Relaxed structures from a DFT study of interstitial H near the interface of SiO2 on Si0.5Ge0.5(001) strained to Si

They can include metastable forms and reference structures, such as a clean host or a free molecule. Learned potentials proposed many of the starting structures, and made any amorphous part.

A periodic cell (Ge44H7O69Si89, charge +1), relaxed in r2SCAN:
209
Lattice="10.8886 0 0 0 10.8886 0 0.5626 0.159 30.5215" pbc="T T T"
O 2.862 8.147 0.134
O 8.374 2.664 0.245
Si 4.387 4.137 0.625
Si 1.687 7.077 0.582
Si 3.928 9.31 0.626
Si 1.316 1.221 0.695
Si 7.497 7.342 0.748
Si 9.133 9.096 0.74
Si 7.279 1.539 0.755
Si 9.446 3.775 0.828
Si 2.795 5.388 1.864
Ge 5.62 8.221 1.933
Ge 5.72 2.798 2.041
Si 8.312 5.49 1.983
Ge 0.137 8.23 1.956
Si 2.81 10.87 1.999
Si 8.279 10.817 2.109
Ge 0.106 2.623 2.159
Ge 4.22 1.381 3.344
Ge 4.206 6.758 3.296
Si 1.53 4.073 3.381
Ge 9.713 6.786 3.413
Si 1.491 9.55 3.425
Ge 9.625 1.262 3.549
Si 7.022 4.158 3.462
Si 6.879 9.547 3.471
Si 2.883 8.173 4.731
Si 2.89 2.757 4.768
Si 8.328 2.766 4.842
Ge 0.172 5.392 4.833
Ge 5.56 5.434 4.824
Si 8.311 8.189 4.777
Ge 0.154 10.814 4.924
Ge 5.535 10.895 4.854
Ge 1.562 1.388 6.223
Ge 6.968 1.391 6.225
Si 4.193 4.072 6.212
Si 9.668 4.073 6.245
Ge 1.572 6.811 6.192
Ge 6.982 6.826 6.211
Si 4.165 9.51 6.207
Si 9.618 9.484 6.252
Ge 5.59 2.77 7.63
Si 2.87 5.41 7.611
Si 8.312 5.418 7.611
Ge 0.157 8.17 7.616
Ge 5.592 8.22 7.623
Si 2.858 10.854 7.62
Si 8.296 10.866 7.618
Ge 0.17 2.76 7.656
Ge 4.213 1.352 9.011
Ge 9.641 1.354 9.031
Si 6.982 4.097 9.027
Ge 4.215 6.785 9.012
Ge 9.659 6.786 9.023
Si 1.524 9.52 9.021
Si 6.974 9.553 9.043
Si 1.547 4.106 9.055
Si 2.904 2.754 10.411
Si 8.304 2.759 10.427
Ge 5.62 5.43 10.445
Si 2.871 8.173 10.397
Si 8.322 8.187 10.402
Ge 11.026 10.839 10.432
Ge 11.043 5.432 10.468
Ge 5.599 10.893 10.455
Ge 1.572 1.349 11.786
Si 4.229 4.086 11.827
Si 9.62 4.102 11.83
Si 4.218 9.489 11.78
Si 9.624 9.511 11.827
Ge 6.975 1.41 11.888
Ge 1.551 6.84 11.879
Ge 7.016 6.826 11.856
Ge 11.042 2.746 13.134
Si 2.937 5.43 13.23
Ge 5.62 8.235 13.23
Si 2.886 10.797 13.163
Si 8.292 10.829 13.231
Ge 5.581 2.817 13.321
Si 8.329 5.44 13.29
Ge 10.992 8.217 13.279
Ge 9.702 1.325 14.539
Si 1.521 4.087 14.522
Ge 4.234 1.226 14.59
Ge 4.279 6.834 14.645
Si 1.538 9.556 14.641
Si 6.987 4.167 14.741
Ge 9.653 6.821 14.747
Si 6.968 9.546 14.698
Si 2.659 2.481 15.788
Si 8.375 2.705 15.935
Si 11.165 0.123 15.985
Ge 11.154 5.408 16.036
Si 2.846 8.177 15.995
Si 8.356 8.297 16.134
Ge 5.727 5.631 16.19
Ge 5.631 10.9 16.168
O 1.391 1.481 16.666
O 3.499 3.155 17.012
Si 9.981 3.758 17.239
Si 7.31 1.238 17.394
Si 1.811 6.593 17.387
Si 4.011 9.62 17.382
Si 9.547 9.905 17.43
Si 4.173 4.54 17.572
Ge 6.944 7.18 17.785
O 8.42 0.123 17.898
O 2.966 5.569 17.949
H 3.053 10.58 18.012
Si 0.694 2.31 18.051
H 9.497 4.278 18.52
O 6.771 2.116 18.656
H 1.821 2.973 18.714
O 1.066 7.239 18.677
O 10.043 9.073 18.752
O 5.009 4.135 18.888
Si 5.352 8.566 18.927
O 11 1.139 19.018
Si 6.338 3.435 19.492
O 9.562 6.501 19.478
Si 10.634 7.723 19.464
O 7.563 4.5 19.559
Si 7.998 6.074 19.724
O 5.956 9.832 19.798
O 4.726 7.515 20.025
Si 10.852 1.177 20.651
O 5.912 2.971 20.956
O 11.07 8.122 20.963
O 9.28 1.137 21.058
O 0.674 2.544 21.108
O 0.683 10.743 21.246
O 7.762 6.396 21.307
Si 5.627 10.35 21.311
O 4.626 0.723 21.378
O 3.27 2.929 21.484
Si 4.524 7.607 21.642
Si 4.713 2.287 21.795
O 1.568 4.901 21.886
Si 10.942 9.41 21.934
Si 1.781 3.285 22.036
O 2.995 7.206 21.968
O 7.019 10.818 21.958
O 4.904 9.122 22.087
Si 8.576 0.201 22.198
O 9.361 9.673 22.19
O 5.476 6.585 22.437
Si 6.987 6.096 22.713
Si 2.293 6.017 22.814
O 6.993 4.524 23.132
O 5.171 2.523 23.329
O 0.811 9.14 23.322
O 1.516 2.731 23.524
O 8.752 0.936 23.611
O 3.442 5.206 23.611
O 1.292 6.639 23.911
O 7.599 6.956 23.937
Si 6.202 3.498 24.125
H 1.947 3.139 24.284
Si 0.629 8.005 24.464
O 9.963 7.715 24.681
O 7.205 2.56 24.97
Si 8.081 1.2 25.051
Si 3.904 5.108 25.149
O 5.349 4.396 25.166
Si 8.549 7.207 25.225
O 7.166 10.799 25.448
O 2.752 4.169 25.806
O 4.003 6.572 25.811
O 1.285 8.501 25.836
O 8.728 5.807 26.033
O 9.301 1.427 26.081
O 7.967 8.367 26.202
O 5.435 8.811 26.2
H 2.739 10.535 26.251
Si 6.872 9.541 26.438
O 0.759 2.672 26.665
Si 4.527 7.654 26.903
Si 2.1 9.394 26.915
Si 2.039 3.55 27.117
Si 10.161 2.234 27.179
O 9.373 3.616 27.518
Si 8.976 5.192 27.512
O 3.242 8.405 27.546
O 3.124 2.61 27.855
O 5.294 4.151 27.918
O 6.908 10.154 27.942
O 5.395 6.828 28.003
O 1.085 9.952 28.047
O 1.631 4.781 28.071
O 5.395 1.452 28.248
O 10.189 6.043 28.204
O 7.604 5.363 28.342
O 10.371 1.198 28.414
Si 4.579 2.819 28.524
Si 6.016 5.451 28.591
Si 6.16 0.232 29.001
Si 0.594 5.536 29.05
Si 11.026 10.755 29.082
O 9.908 9.74 29.685
O 1.416 6.725 29.776
H 7.755 7.274 29.84
O 5.09 10.225 29.826
O 7.251 0.914 29.974
O 4.437 3.12 30.113
O 10.929 4.465 30.117
H 2.437 2.273 30.204
O 5.742 5.391 30.196
O 0.966 0.291 30.401

A periodic cell (Ge44H7O69Si89, charge -1), relaxed in r2SCAN:
209
Lattice="10.8886 0 0 0 10.8886 0 0.5626 0.159 30.5215" pbc="T T T"
O 2.85 8.159 0.146
O 8.364 2.666 0.26
Si 4.384 4.143 0.636
Si 1.68 7.081 0.601
Si 3.92 9.322 0.642
Si 1.306 1.242 0.718
Si 7.268 1.541 0.774
Si 9.432 3.783 0.85
Si 7.487 7.354 0.772
Si 9.129 9.106 0.758
Si 2.79 5.393 1.881
Si 8.298 5.498 2.006
Ge 0.127 8.23 1.977
Ge 5.607 8.233 1.959
Si 2.795 10.88 2.018
Ge 5.705 2.799 2.06
Si 8.267 10.823 2.131
Ge 0.089 2.633 2.188
Ge 4.191 6.767 3.324
Ge 4.203 1.39 3.377
Si 1.519 4.084 3.41
Ge 9.697 6.793 3.443
Si 1.475 9.556 3.446
Si 7.005 4.163 3.486
Si 6.866 9.557 3.502
Ge 9.605 1.268 3.577
Si 2.875 2.77 4.809
Si 2.862 8.181 4.761
Si 8.294 8.195 4.814
Si 8.306 2.77 4.874
Ge 0.158 5.401 4.868
Ge 5.545 5.438 4.851
Ge 0.134 10.813 4.948
Ge 5.52 10.904 4.891
Ge 1.537 1.389 6.248
Ge 1.553 6.826 6.234
Ge 6.962 6.83 6.246
Si 4.142 9.517 6.24
Ge 6.95 1.403 6.272
Si 4.182 4.09 6.259
Si 9.65 4.073 6.279
Si 9.601 9.489 6.293
Si 8.289 5.415 7.646
Ge 0.147 2.751 7.69
Ge 5.574 2.783 7.686
Si 2.855 5.433 7.66
Ge 5.564 8.221 7.657
Ge 11.026 8.178 7.672
Si 2.831 10.864 7.655
Si 8.282 10.872 7.664
Ge 4.17 1.37 9.049
Ge 9.623 1.355 9.091
Si 1.535 4.096 9.076
Si 6.975 4.106 9.094
Ge 4.188 6.816 9.082
Ge 9.636 6.774 9.062
Si 1.502 9.541 9.078
Si 6.939 9.559 9.075
Si 8.283 8.18 10.424
Si 2.877 2.77 10.475
Si 8.297 2.757 10.506
Ge 5.583 5.43 10.501
Ge 11.021 5.39 10.486
Si 2.849 8.222 10.483
Ge 5.552 10.905 10.476
Ge 11.021 10.864 10.511
Si 9.583 9.499 11.839
Ge 1.558 1.389 11.89
Ge 6.899 1.419 11.921
Si 4.212 4.085 11.914
Si 9.658 4.063 11.92
Ge 1.537 6.785 11.871
Ge 6.979 6.83 11.897
Si 4.174 9.587 11.886
Ge 10.949 8.13 13.216
Si 8.216 10.821 13.213
Ge 11.085 2.758 13.33
Si 2.905 5.435 13.303
Si 8.288 5.391 13.292
Ge 5.572 8.261 13.253
Si 2.897 10.94 13.341
Ge 5.542 2.802 13.433
Ge 9.59 1.276 14.546
Si 1.471 9.489 14.509
Si 1.624 4.098 14.736
Ge 9.597 6.765 14.708
Ge 4.252 6.874 14.686
Si 6.906 9.568 14.724
Si 6.981 4.166 14.814
Ge 4.149 1.442 14.926
Si 10.956 10.721 15.838
Si 8.334 2.656 16.029
Si 2.766 8.233 15.959
Ge 11.066 5.422 16.062
Si 8.262 8.194 16.06
Ge 5.726 5.684 16.205
Ge 5.632 10.929 16.262
Si 3.077 3.088 16.382
O 1.085 0.868 16.595
Si 10.079 3.622 17.23
Si 1.765 6.623 17.325
Si 9.509 9.654 17.314
Si 3.984 9.601 17.384
Si 7.408 1.107 17.54
O 2.971 5.64 17.626
Si 0.778 1.994 17.717
Si 4.35 4.561 17.692
O 2.265 2.637 17.798
Ge 6.969 7.143 17.771
O 8.488 10.809 17.852
O 5.645 3.367 17.961
H 3.097 10.537 18.134
H 9.71 4.013 18.602
O 1.142 7.17 18.735
O 10.049 8.906 18.672
Si 5.376 8.525 18.877
O 11.144 1.201 19.035
O 7.255 1.782 19.03
H 4.393 4.87 19.152
Si 6.547 3.229 19.274
O 7.648 4.423 19.489
O 9.626 6.384 19.506
Si 10.672 7.629 19.451
Si 8.041 5.994 19.652
O 5.997 9.812 19.728
O 4.769 7.526 20.044
Si 10.889 1.234 20.621
O 5.713 3.184 20.658
O 11.075 8.119 20.945
O 9.314 1.172 21.029
O 4.669 0.807 21.174
O 0.627 2.612 21.161
O 7.73 6.37 21.225
Si 5.646 10.412 21.192
O 0.686 10.779 21.242
O 3.212 2.95 21.479
Si 4.7 2.371 21.597
Si 4.559 7.69 21.638
O 1.573 4.977 21.885
Si 10.928 9.431 21.87
O 7.017 10.888 21.89
Si 1.75 3.353 22.038
O 3.034 7.28 21.996
O 4.895 9.233 22.031
Si 8.584 0.219 22.12
O 9.337 9.674 22.103
O 5.519 6.721 22.504
Si 7.016 6.141 22.658
Si 2.316 6.081 22.802
O 5.251 2.548 23.12
O 6.995 4.574 23.097
O 0.763 9.178 23.29
O 8.772 0.886 23.577
O 1.493 2.845 23.552
O 3.454 5.244 23.599
O 1.329 6.697 23.921
O 7.721 6.964 23.871
Si 6.206 3.493 24.017
H 1.959 3.258 24.285
Si 0.661 8.068 24.45
O 10.024 7.75 24.795
O 7.202 2.546 24.87
Si 8.086 1.198 24.992
O 5.324 4.31 25.109
Si 3.923 5.101 25.125
Si 8.58 7.219 25.213
O 7.169 10.812 25.448
O 2.747 4.207 25.81
O 4.073 6.549 25.819
O 1.377 8.618 25.775
O 9.296 1.46 26.035
O 8.719 5.817 26.035
O 7.942 8.364 26.181
O 5.424 8.832 26.214
Si 6.87 9.554 26.43
H 2.839 10.592 26.393
O 0.767 2.679 26.664
Si 4.546 7.648 26.91
Si 2.147 9.422 26.943
Si 10.159 2.236 27.148
Si 2.043 3.563 27.113
O 9.379 3.62 27.507
Si 8.983 5.198 27.507
O 3.245 8.371 27.555
O 3.139 2.624 27.839
O 5.31 4.163 27.916
O 6.908 10.162 27.941
O 5.425 6.842 28.019
O 1.632 4.771 28.094
O 1.087 9.933 28.062
O 10.201 6.044 28.197
O 5.399 1.46 28.254
O 10.358 1.179 28.37
O 7.62 5.361 28.357
Si 4.588 2.833 28.52
Si 6.033 5.457 28.603
Si 6.161 0.234 29.008
Si 0.592 5.534 29.064
Si 11.024 10.76 29.078
O 9.909 9.753 29.7
O 1.413 6.724 29.789
O 5.087 10.228 29.832
H 7.743 7.289 29.862
O 7.249 0.917 29.983
O 4.438 3.137 30.105
O 10.907 4.473 30.128
H 2.443 2.31 30.249
O 5.748 5.392 30.205
O 0.967 0.335 30.379

A periodic cell (Ge44H7O69Si89, charge -1), relaxed in r2SCAN:
209
Lattice="10.8886 0 0 0 10.8886 0 0.5626 0.159 30.5215" pbc="T T T"
O 2.864 8.154 0.131
O 8.379 2.662 0.254
Si 4.401 4.14 0.631
Si 1.691 7.079 0.582
Si 3.936 9.317 0.619
Si 1.31 1.246 0.71
Si 9.139 9.099 0.741
Si 7.283 1.535 0.763
Si 9.444 3.782 0.84
Si 7.502 7.345 0.756
Si 2.803 5.391 1.864
Ge 5.622 8.227 1.937
Ge 5.721 2.792 2.049
Si 8.31 5.492 1.997
Ge 0.139 8.225 1.96
Si 2.807 10.873 1.995
Si 8.283 10.815 2.115
Ge 0.109 2.641 2.179
Ge 4.21 6.76 3.301
Ge 4.216 1.38 3.357
Si 1.539 4.085 3.399
Ge 9.715 6.786 3.428
Si 1.492 9.547 3.426
Si 7.022 4.153 3.473
Si 6.883 9.548 3.482
Ge 9.626 1.26 3.555
Si 2.882 8.17 4.737
Si 2.891 2.761 4.79
Ge 5.559 5.43 4.832
Si 8.309 8.188 4.796
Si 8.326 2.758 4.853
Ge 0.176 5.395 4.854
Ge 0.15 10.804 4.929
Ge 5.535 10.893 4.869
Ge 1.554 1.377 6.227
Ge 6.969 1.389 6.247
Si 4.199 4.079 6.239
Ge 1.579 6.815 6.213
Ge 6.978 6.819 6.224
Si 4.16 9.502 6.216
Si 9.669 4.059 6.257
Si 9.618 9.478 6.276
Si 2.875 5.42 7.645
Si 8.307 5.401 7.619
Ge 0.162 8.163 7.644
Ge 5.581 8.208 7.636
Si 2.846 10.845 7.626
Si 8.296 10.861 7.647
Ge 0.164 2.737 7.67
Ge 5.592 2.767 7.658
Ge 4.19 1.345 9.013
Ge 9.665 6.752 9.028
Ge 9.641 1.342 9.073
Si 1.552 4.079 9.056
Si 6.992 4.089 9.062
Ge 4.211 6.803 9.066
Si 1.52 9.524 9.052
Si 6.955 9.542 9.055
Si 2.895 2.736 10.437
Si 8.321 8.163 10.382
Si 8.311 2.75 10.48
Ge 5.615 5.414 10.475
Ge 11.036 5.369 10.468
Si 2.863 8.205 10.462
Ge 11.035 10.838 10.485
Ge 5.561 10.887 10.455
Si 9.601 9.474 11.821
Ge 1.571 1.361 11.856
Ge 6.924 1.397 11.886
Si 9.668 4.047 11.907
Si 4.229 4.055 11.858
Ge 1.536 6.781 11.851
Ge 7.044 6.804 11.854
Si 4.183 9.568 11.87
Si 2.908 5.392 13.232
Ge 10.953 8.114 13.225
Ge 5.645 8.248 13.177
Si 8.232 10.799 13.185
Ge 11.066 2.693 13.292
Si 8.353 5.41 13.306
Si 2.869 10.896 13.329
Ge 5.57 2.791 13.38
Ge 4.326 6.815 14.535
Ge 9.624 1.19 14.556
Si 1.452 9.46 14.553
Si 1.585 4.072 14.651
Si 6.954 9.524 14.693
Ge 4.188 1.395 14.84
Si 7.033 4.128 14.763
Ge 9.64 6.777 14.791
Si 2.884 8.157 15.819
Si 8.395 2.635 15.992
Si 10.931 10.654 15.97
Ge 11.152 5.398 16.102
Ge 5.801 5.7 16.104
Si 8.3 8.248 16.14
Si 3.018 3.007 16.219
Ge 5.64 10.87 16.183
O 1.067 0.896 16.579
Si 10.089 3.627 17.262
Si 1.867 6.697 17.291
Si 3.95 9.587 17.3
Si 4.191 4.64 17.356
Si 7.341 1.131 17.454
Si 9.487 9.668 17.574
Si 0.805 2.013 17.726
O 2.304 2.655 17.708
Ge 6.883 7.192 17.746
O 3.053 5.709 17.894
H 2.991 10.55 17.904
O 8.428 10.905 17.973
O 1.126 7.699 18.308
O 4.961 3.971 18.628
H 9.648 4.013 18.613
O 6.765 1.997 18.718
Si 5.287 8.565 18.863
O 9.955 8.884 18.891
O 11.236 1.224 19.061
O 9.471 6.451 19.292
Si 6.282 3.404 19.363
O 7.495 4.477 19.371
Si 10.856 7.412 19.519
Si 7.963 6.039 19.594
O 5.881 9.866 19.702
H 0.708 6.174 19.939
O 4.737 7.534 20.028
Si 10.924 1.253 20.642
O 5.828 3.118 20.877
O 9.326 1.186 20.976
O 11.132 8.167 20.982
O 0.646 2.632 21.196
O 7.73 6.31 21.205
Si 5.628 10.411 21.21
O 4.641 0.797 21.305
O 0.716 10.828 21.3
O 3.246 2.98 21.527
Si 4.561 7.671 21.636
Si 4.706 2.354 21.742
O 7.04 10.881 21.812
Si 10.955 9.457 21.889
O 1.567 4.952 22.008
O 3.043 7.265 22.004
O 4.932 9.201 22.047
Si 8.595 0.25 22.09
Si 1.77 3.338 22.1
O 9.368 9.727 22.161
O 5.528 6.683 22.467
Si 7.027 6.113 22.647
Si 2.33 6.091 22.85
O 6.997 4.559 23.136
O 5.21 2.543 23.277
O 0.781 9.225 23.331
O 8.71 0.991 23.523
O 1.546 2.762 23.596
O 3.494 5.274 23.636
O 7.729 6.962 23.846
O 1.376 6.737 23.977
Si 6.213 3.515 24.101
H 2.002 3.186 24.329
Si 0.673 8.102 24.471
O 10.033 7.75 24.781
Si 8.093 1.221 24.983
O 7.209 2.576 24.964
O 5.36 4.378 25.178
Si 3.937 5.129 25.164
Si 8.589 7.219 25.187
O 7.196 10.813 25.421
O 2.771 4.203 25.824
O 1.35 8.639 25.827
O 4.047 6.575 25.866
O 9.335 1.444 26.002
O 8.722 5.816 26.013
O 7.947 8.36 26.159
O 5.436 8.845 26.216
Si 6.889 9.56 26.41
H 2.84 10.615 26.379
O 0.782 2.676 26.668
Si 4.554 7.677 26.933
Si 2.156 9.454 26.957
Si 10.168 2.233 27.129
Si 2.057 3.558 27.118
O 9.379 3.614 27.478
Si 8.986 5.194 27.482
O 3.266 8.419 27.58
O 3.147 2.616 27.849
O 5.304 4.175 27.926
O 6.934 10.175 27.919
O 5.435 6.862 28.038
O 1.646 4.768 28.098
O 1.125 9.979 28.095
O 10.206 6.035 28.178
O 5.417 1.468 28.25
O 7.625 5.359 28.338
O 10.345 1.187 28.365
Si 4.598 2.834 28.522
Si 6.041 5.466 28.601
Si 6.18 0.236 28.991
Si 0.595 5.535 29.05
Si 11.018 10.778 29.083
O 9.911 9.746 29.683
O 1.414 6.728 29.776
H 7.767 7.273 29.847
O 5.108 10.221 29.811
O 7.265 0.911 29.975
O 4.449 3.13 30.11
O 10.913 4.477 30.119
H 2.448 2.287 30.218
O 5.771 5.39 30.207
O 0.915 0.358 30.412

A periodic cell (Ge44H7O69Si89, charge +1), relaxed in r2SCAN:
209
Lattice="10.8886 0 0 0 10.8886 0 0.5626 0.159 30.5215" pbc="T T T"
O 2.865 8.154 0.132
O 8.378 2.668 0.244
Si 4.39 4.148 0.624
Si 1.691 7.082 0.581
Si 3.934 9.316 0.62
Si 1.317 1.228 0.696
Si 7.498 7.346 0.747
Si 9.134 9.103 0.735
Si 7.281 1.545 0.753
Si 9.451 3.779 0.827
Si 2.796 5.394 1.866
Ge 5.62 8.225 1.931
Ge 5.718 2.801 2.038
Si 8.312 5.493 1.981
Ge 0.136 8.233 1.953
Si 2.811 10.873 1.995
Si 8.275 10.82 2.107
Ge 0.106 2.626 2.163
Ge 4.218 1.384 3.344
Ge 4.205 6.763 3.297
Si 1.53 4.077 3.384
Ge 9.711 6.789 3.414
Si 1.488 9.552 3.422
Ge 9.619 1.263 3.548
Si 7.02 4.161 3.461
Si 6.876 9.549 3.472
Si 2.876 8.174 4.732
Si 2.887 2.757 4.772
Si 8.321 2.764 4.843
Ge 0.167 5.392 4.837
Ge 5.555 5.434 4.823
Si 8.305 8.189 4.779
Ge 0.144 10.811 4.922
Ge 5.528 10.895 4.856
Ge 1.55 1.385 6.219
Ge 6.961 1.391 6.229
Si 4.191 4.074 6.217
Si 9.661 4.069 6.248
Ge 1.566 6.811 6.197
Ge 6.975 6.825 6.213
Si 4.155 9.509 6.208
Si 9.609 9.482 6.256
Ge 5.585 2.77 7.637
Si 2.863 5.408 7.617
Si 8.301 5.411 7.613
Ge 0.146 8.165 7.621
Ge 5.58 8.216 7.624
Si 2.839 10.849 7.617
Si 8.284 10.862 7.624
Ge 0.16 2.751 7.658
Ge 9.633 1.343 9.039
Ge 4.185 1.356 8.999
Si 6.981 4.091 9.041
Ge 4.206 6.783 9.022
Ge 9.649 6.775 9.026
Si 1.507 9.517 9.028
Si 6.955 9.551 9.047
Si 1.535 4.099 9.056
Si 2.882 2.744 10.418
Si 8.31 2.753 10.443
Si 2.85 8.167 10.405
Si 8.306 8.177 10.397
Ge 5.559 10.897 10.44
Ge 5.607 5.419 10.454
Ge 11.03 5.415 10.474
Ge 11.008 10.828 10.452
Ge 1.548 1.349 11.807
Si 4.212 4.072 11.834
Si 4.178 9.507 11.782
Si 9.602 9.484 11.834
Ge 6.94 1.405 11.864
Si 9.639 4.08 11.865
Ge 1.536 6.822 11.885
Ge 7.01 6.814 11.859
Ge 11.047 2.719 13.211
Si 2.923 5.415 13.243
Ge 5.592 8.242 13.191
Si 2.838 10.794 13.195
Si 8.231 10.809 13.193
Ge 5.574 2.814 13.326
Si 8.325 5.421 13.295
Ge 10.973 8.181 13.291
Ge 9.595 1.295 14.513
Ge 4.23 1.209 14.586
Si 1.543 4.083 14.598
Ge 4.263 6.863 14.622
Si 1.474 9.54 14.658
Si 6.929 9.519 14.681
Si 6.962 4.191 14.756
Ge 9.649 6.771 14.779
Si 2.943 2.673 15.861
Si 8.32 2.704 15.945
Si 2.807 8.156 15.984
Si 10.93 10.863 15.966
Ge 11.133 5.354 16.12
Si 8.279 8.23 16.111
Ge 5.816 5.796 16.163
Ge 5.605 10.87 16.16
O 4.042 3.342 16.848
Si 10.038 3.579 17.246
O 2.114 2.013 17.329
Si 7.263 1.218 17.392
Si 1.826 6.567 17.409
Si 3.996 9.575 17.37
Si 9.397 9.791 17.369
Si 0.416 1.63 17.502
Si 4.379 4.748 17.599
Ge 6.991 7.204 17.829
O 8.362 10.978 17.902
O 2.996 5.54 17.956
H 3.042 10.506 18.046
H 2.634 2.231 18.12
O 6.726 2.122 18.643
H 9.732 3.904 18.652
O 1.125 7.265 18.697
O 10.002 9.017 18.689
Si 5.372 8.578 18.923
O 11.18 1.086 19.015
O 5.136 4.298 18.953
Si 10.665 7.735 19.448
Si 6.424 3.47 19.492
O 7.71 4.462 19.518
O 9.648 6.461 19.483
Si 8.084 6.045 19.713
O 5.944 9.888 19.747
O 4.766 7.551 20.052
Si 10.971 1.244 20.618
O 11.093 8.201 20.931
O 9.394 1.24 21.027
O 0.808 2.625 21.004
O 6.014 3.013 20.965
O 7.801 6.366 21.287
Si 5.682 10.42 21.265
O 0.767 10.82 21.283
O 4.669 0.786 21.352
O 3.371 3.027 21.423
Si 4.594 7.675 21.669
Si 4.787 2.346 21.779
O 1.653 4.984 21.846
O 7.093 10.926 21.833
Si 10.987 9.48 21.918
Si 1.874 3.368 21.972
O 3.064 7.3 22.019
Si 8.64 0.303 22.138
O 5.008 9.191 22.085
O 9.408 9.767 22.155
O 5.541 6.645 22.461
Si 7.044 6.121 22.714
Si 2.35 6.084 22.816
O 7.028 4.558 23.161
O 5.204 2.565 23.324
O 0.829 9.173 23.311
O 1.595 2.784 23.446
O 8.753 1.018 23.569
O 3.484 5.253 23.615
O 1.322 6.676 23.901
O 7.695 6.99 23.908
Si 6.228 3.531 24.144
H 2 3.183 24.224
Si 0.677 8.049 24.464
O 10.022 7.758 24.745
Si 8.099 1.224 25.028
O 7.215 2.581 24.994
O 5.367 4.422 25.183
Si 3.923 5.135 25.159
Si 8.596 7.234 25.233
O 7.2 10.807 25.413
O 2.764 4.19 25.794
O 4.012 6.594 25.834
O 1.378 8.559 25.807
O 8.745 5.824 26.031
O 9.327 1.434 26.054
O 7.982 8.383 26.201
O 5.455 8.828 26.189
H 2.792 10.597 26.317
Si 6.891 9.563 26.42
O 0.774 2.68 26.644
Si 4.553 7.679 26.913
Si 2.146 9.433 26.933
Si 2.047 3.564 27.102
Si 10.177 2.241 27.16
O 9.388 3.622 27.5
Si 8.988 5.198 27.508
O 3.28 8.438 27.568
O 3.131 2.626 27.843
O 5.294 4.171 27.919
O 6.917 10.187 27.919
O 5.427 6.85 28.007
O 1.092 9.953 28.049
O 1.632 4.787 28.061
O 5.396 1.469 28.25
O 10.195 6.049 28.208
O 7.615 5.358 28.339
O 10.382 1.204 28.395
Si 4.581 2.837 28.521
Si 6.029 5.463 28.593
Si 6.166 0.246 28.994
Si 0.601 5.538 29.049
Si 11.03 10.763 29.076
O 9.909 9.751 29.68
O 1.426 6.726 29.773
H 7.756 7.278 29.839
O 5.103 10.226 29.817
O 7.256 0.923 29.969
O 4.432 3.138 30.109
O 10.938 4.467 30.116
H 2.44 2.283 30.208
O 5.752 5.4 30.198
O 0.966 0.304 30.396
